Relaxed structures from a DFT study of an O vacancy near the interface of SiO2 on the polar faces of GaN

They can include metastable forms and reference structures, such as a clean host or a free molecule. Learned potentials proposed many of the starting structures, and made any amorphous part.

A reaction's end (Ga79H8N75O72Si33, charge +2), relaxed in r2SCAN:
267
Lattice="11.4786 0 0 -0.4415 11.4701 0 0.483 -0.349 25.1699" pbc="T T T"
N 2.305 8.851 0.434
N 8.462 7.202 0.511
N 4.6 11.118 0.602
N 9.387 4.183 0.704
N 6.254 4.883 0.745
N 3.228 5.735 0.714
N 0.122 6.481 0.718
N 5.415 8.015 0.682
N 10.713 9.566 0.831
N 1.892 0.463 0.851
N 10.32 1.189 0.913
N 7.205 1.927 0.901
N 1.014 3.469 0.853
N 7.727 10.358 0.851
N 4.117 2.725 0.969
Ga 10.257 7.736 1.242
Ga 4.077 9.351 1.202
Ga 3.724 0.885 1.337
Ga 8.02 5.432 1.258
Ga 1.886 7.065 1.251
Ga 7.202 8.551 1.316
Ga 1.034 10.091 1.311
Ga 6.763 0.115 1.379
Ga 8.985 2.432 1.434
Ga 2.768 3.999 1.429
Ga 11.127 4.74 1.357
Ga 5.004 6.205 1.358
Ga 0.569 1.705 1.499
Ga 5.888 3.188 1.518
Ga 9.46 10.892 1.494
N 1.905 7.047 3.243
N 10.258 7.777 3.244
N 4.098 9.317 3.213
N 3.684 0.889 3.332
N 11.153 4.72 3.327
N 8.069 5.49 3.258
N 4.996 6.254 3.307
N 7.198 8.536 3.28
N 1.027 10.071 3.287
N 6.762 0.121 3.353
N 0.589 1.677 3.43
N 8.963 2.434 3.397
N 5.881 3.188 3.439
N 2.773 3.976 3.371
N 9.425 10.846 3.429
Ga 3.225 5.773 3.926
Ga 0.129 6.524 3.882
Ga 8.514 7.256 3.919
Ga 5.419 8.048 3.901
Ga 2.358 8.814 3.911
Ga 10.748 9.539 3.937
Ga 4.551 11.076 3.94
Ga 1.919 0.378 3.955
Ga 10.296 1.169 4.023
Ga 7.203 1.9 4.004
Ga 4.096 2.678 3.982
Ga 1.008 3.472 3.991
Ga 9.381 4.236 3.957
Ga 6.324 4.996 3.966
Ga 7.644 10.313 3.963
N 1.904 0.38 5.932
N 4.1 2.687 5.945
N 1.01 3.454 5.943
N 9.38 4.229 5.926
N 6.318 4.996 5.927
N 3.242 5.763 5.882
N 0.139 6.52 5.869
N 8.518 7.262 5.895
N 5.434 8.043 5.886
N 2.364 8.821 5.887
N 10.753 9.554 5.913
N 7.65 10.316 5.943
N 4.556 11.081 5.918
N 10.3 1.155 5.996
N 7.198 1.913 5.958
Ga 6.76 0.127 6.543
Ga 3.672 0.89 6.527
Ga 5.877 3.212 6.542
Ga 2.779 3.993 6.518
Ga 11.155 4.736 6.502
Ga 4.996 6.265 6.548
Ga 1.919 7.031 6.483
Ga 10.279 7.778 6.511
Ga 7.196 8.526 6.537
Ga 1.033 10.069 6.542
Ga 9.426 10.816 6.544
Ga 0.604 1.666 6.563
Ga 8.958 2.441 6.551
Ga 8.065 5.498 6.58
Ga 4.125 9.303 6.551
N 1.943 7.033 8.425
N 6.766 0.139 8.516
N 3.67 0.896 8.494
N 8.957 2.425 8.519
N 5.874 3.216 8.507
N 2.763 4.01 8.467
N 11.146 4.724 8.457
N 5.009 6.257 8.526
N 10.27 7.783 8.484
N 7.205 8.521 8.515
N 4.144 9.303 8.548
N 1.037 10.073 8.543
N 0.616 1.662 8.583
N 8.053 5.489 8.565
N 9.442 10.806 8.555
Ga 4.077 2.722 9.045
Ga 0.175 6.52 8.986
Ga 10.287 1.157 9.06
Ga 7.178 1.937 9.132
Ga 1.018 3.512 9.095
Ga 9.396 4.215 9.128
Ga 2.357 8.774 9.123
Ga 7.63 10.305 9.089
Ga 4.556 11.118 9.108
Ga 1.956 0.366 9.169
Ga 6.281 4.975 9.23
Ga 3.239 5.769 9.156
Ga 8.524 7.265 9.187
Ga 5.47 8.004 9.185
Ga 10.779 9.508 9.151
N 4.017 2.754 10.935
N 0.232 6.534 10.86
N 10.31 1.123 11.094
N 7.166 1.939 11.106
N 0.958 3.516 11.114
N 9.392 4.178 11.088
N 3.248 5.774 11.086
N 2.383 8.793 11.087
N 7.666 10.317 11.051
N 4.544 11.139 11.113
N 8.523 7.254 11.185
N 5.49 8.03 11.224
N 1.975 0.397 11.278
N 6.234 4.948 11.26
N 10.802 9.474 11.269
Ga 0.612 1.698 11.396
Ga 9.445 10.771 11.403
Ga 4.141 9.323 11.46
Ga 11.127 4.862 11.595
Ga 6.788 0.142 11.681
Ga 3.79 1.054 11.749
Ga 8.94 2.414 11.685
Ga 5.742 3.12 11.726
Ga 10.357 7.574 11.689
Ga 2.77 4.021 11.772
Ga 8.032 5.431 11.775
Ga 1.909 6.99 11.78
Ga 7.257 8.572 11.873
Ga 1.126 10.02 11.894
Ga 4.922 6.258 11.965
O 10.646 6.038 13.071
O 4.888 2.045 13.208
H 2.702 3.906 13.293
H 1.676 6.928 13.284
O 6.733 -0.092 13.447
O 9.002 1.995 13.492
O 8.212 5.246 13.562
O 7.435 8.967 13.662
O 1.364 9.794 13.677
H 11.409 0.473 13.75
O 4.762 6.38 13.786
H 11.703 -0.156 14.045
Si 9.61 5.597 14.263
Si 6.994 10.32 14.418
Si 9.341 1.158 14.75
Si 4.944 2.426 14.817
O 6.062 3.622 14.888
O 3.103 8.082 14.884
Si 2.323 9.497 14.945
O 3.476 10.66 14.938
O 8.401 11.144 14.92
O 10.156 4.289 15.032
Si 3.875 6.67 15.112
O 3.491 2.911 15.328
O 2.761 5.472 15.296
O 9.593 6.865 15.264
O 5.425 1.18 15.722
O 10.398 1.757 15.743
O 5.992 10.185 15.678
O 0.963 3.445 15.769
Si 2.485 4.019 15.957
O 7.356 5.856 16.006
Si 4.657 11.075 15.983
Si 10.876 3.325 16.098
Si 6.765 4.335 16.175
O 1.478 9.59 16.299
Si 8.491 6.97 16.441
O 4.725 6.782 16.523
O 8.158 8.552 16.65
O 7.912 3.305 16.702
O 10.46 9.909 16.861
O 5.619 4.47 17.311
O 2.65 4.13 17.529
Si 0.453 9.609 17.529
Si 8.986 9.673 17.509
O 4.17 10.819 17.489
O 10.314 3.507 17.607
O 8.075 11.008 17.682
Si 5.231 5.964 17.857
O 9.078 6.481 17.865
Si 8.761 3.263 18.116
O 0.478 8.173 18.289
O 0.879 10.808 18.544
O 6.561 6.511 18.652
O 8.542 1.849 18.835
Si 2.73 4.883 18.946
O 4.044 5.839 18.935
Si 4.833 -0.159 19.028
Si 7.972 0.341 19.01
O 9.335 9.218 19.023
O 6.381 0.294 19.119
O 8.224 4.412 19.115
Si 8.076 6.033 19.071
O 1.43 5.814 19.183
O 3.955 1.181 19.274
Si 0.959 7.311 19.587
O 2.875 3.673 19.98
O 3.995 10.062 20
Si 1.168 -0.124 20.081
O 2.237 8.062 20.22
O 1.62 1.415 20.297
Si 3.1 2.112 20.308
O 8.112 11.101 20.346
Si 9.4 10.128 20.38
O 8.556 6.676 20.456
O 10.662 11.126 20.486
O 11.198 7.148 20.634
Si 2.845 9.382 20.939
O 1.653 10.47 21.066
Si 9.748 7.386 21.303
O 9.461 8.973 21.49
O 3.949 2.191 21.675
O 5.358 0.041 22.317
O 3.238 8.925 22.452
Si 4.835 1.473 22.803
O 9.655 6.752 22.812
O 5.727 8.957 23.398
O 4.93 4.47 23.497
O 11.066 4.585 23.538
O 1.124 7.638 23.505
O 6.051 2.233 23.574
O 9.778 2.219 23.624
O 8.373 4.417 23.637
O 2.332 5.029 23.559
O 6.972 6.554 23.649
O 1.127 1.185 23.733
O 7.798 -0.253 23.805
O 4.273 6.909 23.798
O 8.317 8.626 23.843
Si 2.292 8.693 23.771
O 9.922 10.641 23.832
Ga 5.61 10.699 23.762
Ga 0.769 5.888 23.919
Si 8.527 7.038 23.938
O 1.644 10.191 23.878
O 3.71 1.018 23.952
Si 9.799 3.76 24.044
Ga 6.612 4 23.957
Ga 10.862 0.886 24.101
Si 3.782 5.376 24.081
Si 5.736 7.555 24.076
Si 8.453 10.162 24.246
Si 2.317 0.271 24.256
H 7.662 1.546 25.044
H 1.506 3.064 24.999
H 11.14 9.343 24.984
H 4.684 2.402 25.123

A reaction's end (Ga79H8N75O72Si33, charge +2), relaxed in r2SCAN:
267
Lattice="11.4786 0 0 -0.4415 11.4701 0 0.483 -0.349 25.1699" pbc="T T T"
N 2.313 8.892 0.444
N 8.475 7.244 0.515
N 4.617 11.16 0.604
N 9.398 4.225 0.718
N 3.238 5.78 0.729
N 0.131 6.521 0.734
N 5.428 8.06 0.693
N 6.265 4.928 0.753
N 10.728 9.61 0.841
N 7.745 10.394 0.847
N 1.911 0.506 0.864
N 10.335 1.229 0.921
N 7.22 1.971 0.901
N 1.03 3.516 0.865
N 4.134 2.772 0.973
Ga 10.269 7.781 1.249
Ga 4.091 9.397 1.207
Ga 3.747 0.93 1.339
Ga 8.031 5.476 1.267
Ga 1.895 7.108 1.261
Ga 7.218 8.592 1.322
Ga 1.048 10.136 1.323
Ga 6.782 0.158 1.373
Ga 8.999 2.474 1.439
Ga 2.785 4.044 1.439
Ga 11.138 4.783 1.369
Ga 5.017 6.25 1.368
Ga 0.585 1.75 1.502
Ga 5.906 3.234 1.525
Ga 9.473 10.933 1.5
N 4.12 9.374 3.224
N 6.785 0.178 3.349
N 3.713 0.945 3.337
N 11.171 4.777 3.34
N 8.087 5.55 3.273
N 5.016 6.311 3.32
N 1.922 7.103 3.253
N 10.275 7.832 3.255
N 7.218 8.592 3.288
N 1.048 10.123 3.295
N 0.612 1.733 3.434
N 8.981 2.49 3.403
N 5.905 3.245 3.446
N 2.797 4.033 3.382
N 9.444 10.9 3.436
Ga 1.947 0.433 3.948
Ga 3.244 5.834 3.934
Ga 0.147 6.582 3.891
Ga 8.534 7.316 3.934
Ga 5.442 8.106 3.911
Ga 2.381 8.868 3.92
Ga 10.769 9.593 3.942
Ga 4.581 11.134 3.949
Ga 10.318 1.226 4.02
Ga 7.224 1.954 4.011
Ga 4.122 2.735 3.988
Ga 1.029 3.532 3.993
Ga 9.399 4.291 3.966
Ga 6.343 5.052 3.977
Ga 7.66 10.372 3.967
N 1.944 0.442 5.92
N 1.037 3.528 5.943
N 9.402 4.295 5.94
N 6.339 5.062 5.942
N 3.264 5.84 5.891
N 0.161 6.59 5.883
N 8.541 7.339 5.922
N 5.464 8.114 5.9
N 2.394 8.882 5.898
N 10.782 9.617 5.917
N 7.667 10.39 5.944
N 4.599 11.151 5.934
N 10.329 1.224 5.989
N 7.224 1.98 5.966
N 4.135 2.757 5.952
Ga 3.708 0.958 6.524
Ga 0.643 1.73 6.535
Ga 2.811 4.065 6.51
Ga 11.18 4.807 6.509
Ga 1.936 7.098 6.505
Ga 10.309 7.848 6.53
Ga 1.065 10.136 6.535
Ga 9.446 10.882 6.526
Ga 6.8 0.205 6.583
Ga 8.983 2.502 6.557
Ga 5.911 3.276 6.563
Ga 8.087 5.569 6.584
Ga 5.019 6.339 6.555
Ga 7.219 8.613 6.558
Ga 4.153 9.374 6.56
N 3.72 0.974 8.489
N 0.677 1.728 8.534
N 8.998 2.481 8.526
N 5.92 3.291 8.54
N 2.804 4.094 8.451
N 11.173 4.803 8.468
N 5.03 6.348 8.535
N 1.948 7.106 8.458
N 10.303 7.87 8.526
N 1.077 10.148 8.531
N 9.467 10.882 8.504
N 6.827 0.243 8.572
N 8.078 5.57 8.576
N 7.232 8.636 8.553
N 4.171 9.388 8.554
Ga 10.352 1.21 8.999
Ga 4.107 2.801 9.036
Ga 0.191 6.584 9.039
Ga 2.009 0.434 9.141
Ga 1.058 3.575 9.053
Ga 9.42 4.264 9.124
Ga 2.388 8.853 9.138
Ga 10.802 9.644 9.133
Ga 4.61 11.204 9.119
Ga 7.242 2.043 9.224
Ga 6.297 5.065 9.227
Ga 3.261 5.848 9.164
Ga 8.534 7.354 9.153
Ga 5.49 8.097 9.2
Ga 7.702 10.419 9.168
N 3.987 2.834 10.924
N 10.528 1.103 10.972
N 1.003 3.583 11.039
N 9.383 4.278 11.044
N 0.195 6.595 10.96
N 3.252 5.863 11.092
N 2.422 8.859 11.102
N 7.757 10.468 11.14
N 4.613 11.234 11.095
N 7.151 2.118 11.245
N 8.539 7.395 11.221
N 5.508 8.126 11.236
N 10.852 9.627 11.191
N 2.053 0.439 11.284
H 9.868 1.798 11.281
N 6.247 5.07 11.277
Ga 0.761 1.779 11.372
Ga 10.37 7.817 11.469
Ga 4.175 9.436 11.475
Ga 11.148 4.848 11.602
Ga 3.835 1.11 11.749
Ga 5.653 3.244 11.72
Ga 8.06 5.605 11.695
Ga 9.524 10.894 11.698
Ga 6.836 0.274 11.776
Ga 2.762 4.112 11.768
Ga 1.919 7.067 11.83
Ga 7.246 8.72 11.902
Ga 1.165 10.082 11.905
Ga 4.914 6.365 11.984
Ga 8.496 3.072 12.292
O 4.835 2.014 13.183
H 2.697 3.965 13.282
O 10.98 5.323 13.334
H 1.694 6.955 13.325
O 9.065 1.74 13.36
O 8.359 4.737 13.384
H 10.04 11.234 13.406
O 6.139 11.264 13.472
O 7.364 8.924 13.705
O 1.285 9.695 13.664
O 4.748 6.351 13.805
Si 9.723 5.157 14.29
Si 9.666 0.71 14.417
Si 6.897 10.27 14.481
Si 4.883 2.333 14.805
O 6.063 3.469 14.861
O 3.081 8.026 14.931
Si 2.247 9.417 14.936
O 3.373 10.602 14.907
O 8.245 11.079 15.01
Si 3.857 6.612 15.143
O 9.516 6.557 15.077
O 3.434 2.859 15.268
O 9.895 3.903 15.254
O 2.737 5.417 15.309
O 10.681 1.405 15.437
O 5.312 1.088 15.724
O 0.907 3.392 15.739
O 5.861 10.076 15.707
Si 2.431 3.95 15.932
O 7.329 5.636 15.919
Si 4.537 10.987 15.981
Si 10.881 2.926 16.069
Si 6.738 4.131 16.192
Si 8.488 6.732 16.331
O 1.403 9.488 16.287
O 4.727 6.675 16.547
O 8.184 8.318 16.557
O 7.824 3.094 16.78
O 10.394 9.785 16.861
O 5.549 4.308 17.271
O 2.635 4.003 17.503
Si 0.396 9.534 17.525
Si 8.92 9.468 17.473
O 4.002 10.736 17.473
O 10.313 2.939 17.588
O 9.101 6.241 17.747
O 7.948 10.749 17.685
Si 5.23 5.801 17.853
Si 8.75 2.965 18.123
O 0.461 8.128 18.34
O 0.824 10.766 18.502
O 6.613 6.263 18.619
O 8.433 1.601 18.894
Si 2.696 4.766 18.914
O 4.048 5.677 18.94
Si 4.705 -0.249 19.006
Si 7.855 0.099 19.003
Si 8.15 5.808 19.009
O 9.271 9.004 18.986
O 6.267 0.114 19.091
O 8.367 4.198 19.107
O 1.411 5.728 19.089
O 3.88 1.121 19.264
Si 0.96 7.202 19.581
O 2.734 3.564 19.967
O 3.852 10.006 20.004
Si 1.065 -0.246 20.06
O 2.262 7.885 20.249
Si 3.026 2.021 20.319
Si 9.327 9.953 20.32
O 7.977 10.833 20.336
O 1.577 1.257 20.378
O 8.623 6.495 20.381
O 10.53 11.032 20.373
O 11.229 6.995 20.655
Si 2.748 9.266 20.938
O 1.454 10.237 21.028
Si 9.759 7.244 21.27
O 9.477 8.83 21.449
O 3.918 2.167 21.657
O 5.353 0.054 22.317
O 3.201 8.905 22.458
Si 4.834 1.493 22.791
O 9.629 6.691 22.809
O 5.738 8.989 23.403
O 6.056 2.261 23.543
O 4.924 4.488 23.519
O 9.785 2.245 23.644
O 11.084 4.6 23.559
O 2.336 5.083 23.572
O 1.082 7.69 23.552
O 8.374 4.426 23.654
O 6.98 6.587 23.664
O 7.815 -0.224 23.804
O 1.144 1.233 23.753
O 4.29 6.939 23.812
Si 2.272 8.727 23.791
O 8.357 8.655 23.826
Ga 5.627 10.732 23.758
O 9.944 10.675 23.827
Ga 0.766 5.925 23.933
Si 8.537 7.066 23.938
O 1.662 10.241 23.881
O 3.727 1.06 23.967
Ga 6.613 4.022 23.957
Ga 10.879 0.918 24.106
Si 9.806 3.788 24.058
Si 3.789 5.414 24.096
Si 5.747 7.591 24.087
Si 8.475 10.192 24.238
Si 2.334 0.317 24.271
H 7.683 1.594 25.043
H 1.52 3.116 25.01
H 11.155 9.384 24.993
H 4.694 2.449 25.126

A reaction's end (Ga79H8N75O72Si33, charge +2), relaxed in r2SCAN:
267
Lattice="11.4786 0 0 -0.4415 11.4701 0 0.483 -0.349 25.1699" pbc="T T T"
N 2.303 8.851 0.439
N 8.459 7.202 0.515
N 4.597 11.118 0.606
N 9.384 4.183 0.709
N 6.251 4.882 0.75
N 3.225 5.735 0.719
N 0.119 6.481 0.722
N 5.412 8.014 0.687
N 10.71 9.565 0.835
N 1.889 0.463 0.855
N 10.317 1.189 0.918
N 7.202 1.927 0.906
N 1.011 3.469 0.858
N 7.724 10.357 0.855
N 4.114 2.725 0.973
Ga 10.254 7.736 1.246
Ga 4.074 9.351 1.206
Ga 3.721 0.884 1.34
Ga 8.016 5.432 1.262
Ga 1.883 7.065 1.254
Ga 7.199 8.55 1.319
Ga 1.031 10.091 1.314
Ga 6.76 0.115 1.382
Ga 8.981 2.432 1.438
Ga 2.765 3.998 1.432
Ga 11.124 4.74 1.361
Ga 5.001 6.205 1.363
Ga 0.566 1.704 1.502
Ga 5.885 3.188 1.523
Ga 9.456 10.891 1.498
N 1.902 7.046 3.247
N 10.254 7.777 3.249
N 4.095 9.317 3.218
N 3.68 0.889 3.336
N 11.15 4.72 3.332
N 8.065 5.491 3.263
N 4.992 6.254 3.312
N 7.194 8.535 3.285
N 1.023 10.071 3.29
N 6.758 0.12 3.356
N 0.585 1.676 3.434
N 8.959 2.434 3.402
N 5.877 3.188 3.445
N 2.769 3.975 3.376
N 9.421 10.846 3.433
Ga 3.221 5.773 3.93
Ga 0.125 6.524 3.886
Ga 8.511 7.256 3.922
Ga 5.415 8.048 3.905
Ga 2.354 8.813 3.915
Ga 10.744 9.538 3.94
Ga 4.547 11.076 3.944
Ga 1.916 0.377 3.958
Ga 10.293 1.168 4.025
Ga 7.199 1.899 4.008
Ga 4.091 2.677 3.987
Ga 1.004 3.472 3.994
Ga 9.377 4.236 3.96
Ga 6.32 4.996 3.97
Ga 7.639 10.312 3.966
N 1.901 0.38 5.936
N 1.006 3.454 5.947
N 9.375 4.229 5.931
N 6.313 4.996 5.932
N 3.237 5.762 5.887
N 0.135 6.521 5.874
N 8.513 7.263 5.9
N 5.429 8.043 5.892
N 2.36 8.821 5.892
N 10.75 9.553 5.917
N 7.644 10.316 5.947
N 4.552 11.081 5.923
N 10.296 1.155 5.998
N 7.192 1.911 5.962
N 4.095 2.687 5.95
Ga 6.755 0.126 6.549
Ga 3.668 0.889 6.533
Ga 5.872 3.211 6.545
Ga 2.775 3.993 6.523
Ga 11.152 4.736 6.504
Ga 1.915 7.031 6.488
Ga 10.274 7.778 6.516
Ga 7.191 8.527 6.542
Ga 1.029 10.069 6.547
Ga 9.422 10.814 6.544
Ga 0.6 1.665 6.565
Ga 8.953 2.44 6.551
Ga 8.06 5.5 6.583
Ga 4.991 6.265 6.552
Ga 4.12 9.303 6.556
N 1.938 7.034 8.431
N 6.761 0.137 8.526
N 3.665 0.895 8.501
N 8.95 2.425 8.52
N 5.868 3.214 8.512
N 2.758 4.01 8.472
N 11.144 4.725 8.461
N 5.003 6.257 8.53
N 10.265 7.784 8.491
N 7.201 8.522 8.521
N 1.032 10.074 8.547
N 0.61 1.661 8.585
N 8.047 5.491 8.57
N 4.138 9.304 8.552
N 9.438 10.804 8.552
Ga 0.171 6.521 8.991
Ga 10.28 1.154 9.053
Ga 7.172 1.936 9.133
Ga 4.071 2.721 9.051
Ga 1.014 3.508 9.097
Ga 9.393 4.217 9.119
Ga 2.351 8.776 9.131
Ga 7.631 10.305 9.098
Ga 4.55 11.117 9.118
Ga 1.95 0.366 9.175
Ga 6.273 4.974 9.232
Ga 3.233 5.77 9.162
Ga 8.518 7.266 9.192
Ga 5.463 8.006 9.189
Ga 10.774 9.512 9.156
N 4.012 2.753 10.941
N 0.226 6.534 10.867
N 10.295 1.124 11.081
N 7.166 1.939 11.12
N 0.954 3.508 11.116
N 9.39 4.177 11.082
N 3.242 5.776 11.094
N 2.374 8.795 11.093
N 7.67 10.318 11.058
N 4.538 11.137 11.126
N 8.518 7.252 11.199
N 5.483 8.031 11.222
N 1.966 0.399 11.285
N 6.228 4.946 11.261
N 10.801 9.474 11.27
Ga 0.601 1.693 11.408
Ga 9.448 10.768 11.437
Ga 4.131 9.32 11.473
Ga 8.942 2.409 11.639
Ga 11.131 4.856 11.589
Ga 6.782 0.134 11.689
Ga 5.732 3.121 11.737
Ga 10.354 7.578 11.682
Ga 3.782 1.054 11.765
Ga 2.765 4.021 11.776
Ga 8.024 5.43 11.767
Ga 1.904 6.994 11.791
Ga 7.244 8.577 11.884
Ga 1.119 10.025 11.912
Ga 4.919 6.262 11.969
O 10.657 5.986 13.082
O 4.876 2.047 13.213
H 2.691 3.915 13.297
H 1.664 6.935 13.294
O 6.785 -0.034 13.455
H 10.91 0.28 13.598
O 9.097 2.048 13.583
O 8.22 5.173 13.55
O 7.386 8.974 13.663
O 1.374 9.82 13.683
O 4.797 6.386 13.79
H 9.105 2.899 14.093
Si 9.617 5.531 14.256
Si 7.032 10.36 14.425
Si 9.878 0.829 14.516
Si 4.934 2.44 14.822
O 3.146 8.117 14.842
O 6.056 3.635 14.872
O 10.073 4.12 14.944
Si 2.342 9.521 14.939
O 3.49 10.687 14.935
O 8.461 11.097 14.876
Si 3.911 6.709 15.111
O 3.482 2.946 15.317
O 2.793 5.52 15.305
O 9.636 6.757 15.295
O 5.402 1.209 15.745
O 10.572 1.676 15.676
O 0.955 3.562 15.721
O 6.016 10.228 15.677
Si 2.491 4.067 15.948
O 7.341 5.87 15.989
Si 4.67 11.095 15.985
Si 10.901 3.244 16.058
Si 6.744 4.35 16.168
O 1.515 9.566 16.306
Si 8.507 6.937 16.443
O 4.746 6.833 16.53
O 8.21 8.525 16.621
O 7.891 3.34 16.702
O 10.49 9.909 16.855
O 5.583 4.49 17.285
O 10.311 3.458 17.548
O 2.635 4.14 17.524
Si 0.48 9.602 17.526
Si 9.013 9.656 17.493
O 4.174 10.813 17.486
O 8.083 10.972 17.666
Si 5.23 5.984 17.855
O 9.08 6.451 17.87
Si 8.76 3.244 18.088
O 0.49 8.168 18.293
O 0.908 10.801 18.541
O 6.57 6.485 18.661
O 8.544 1.826 18.799
Si 2.732 4.886 18.944
O 4.036 5.857 18.925
Si 4.843 -0.17 19.025
Si 7.982 0.318 18.982
O 9.357 9.198 19.009
O 6.392 0.274 19.109
O 8.256 4.384 19.121
Si 8.084 6.002 19.08
O 1.43 5.809 19.201
O 3.97 1.173 19.279
Si 0.962 7.309 19.595
O 2.896 3.671 19.969
O 4.004 10.052 20
Si 1.182 -0.127 20.075
O 2.238 8.062 20.232
O 1.627 1.415 20.287
Si 3.11 2.109 20.302
O 8.128 11.089 20.323
Si 9.412 10.114 20.362
O 8.561 6.655 20.461
O 10.677 11.11 20.475
O 11.2 7.146 20.64
Si 2.852 9.382 20.943
O 1.669 10.479 21.07
Si 9.747 7.379 21.304
O 9.455 8.966 21.482
O 3.947 2.191 21.678
O 5.354 0.039 22.321
O 3.241 8.928 22.459
Si 4.832 1.473 22.806
O 9.655 6.751 22.817
O 5.728 8.956 23.404
O 4.928 4.469 23.502
O 11.065 4.583 23.544
O 1.124 7.638 23.509
O 6.048 2.231 23.579
O 9.774 2.218 23.63
O 8.37 4.417 23.643
O 2.33 5.028 23.564
O 1.124 1.186 23.738
O 6.971 6.554 23.654
O 7.795 -0.252 23.811
O 4.271 6.908 23.803
O 8.316 8.626 23.845
Si 2.292 8.693 23.774
O 9.921 10.641 23.837
Ga 5.608 10.698 23.765
Ga 0.767 5.889 23.922
Si 8.526 7.038 23.941
O 1.641 10.191 23.882
O 3.707 1.019 23.957
Si 9.796 3.76 24.049
Ga 6.609 3.998 23.96
Ga 10.859 0.885 24.104
Si 3.78 5.375 24.085
Si 5.734 7.554 24.081
Si 8.451 10.162 24.248
Si 2.314 0.271 24.259
H 7.658 1.546 25.048
H 1.503 3.064 25.003
H 11.136 9.343 24.988
H 4.681 2.401 25.127
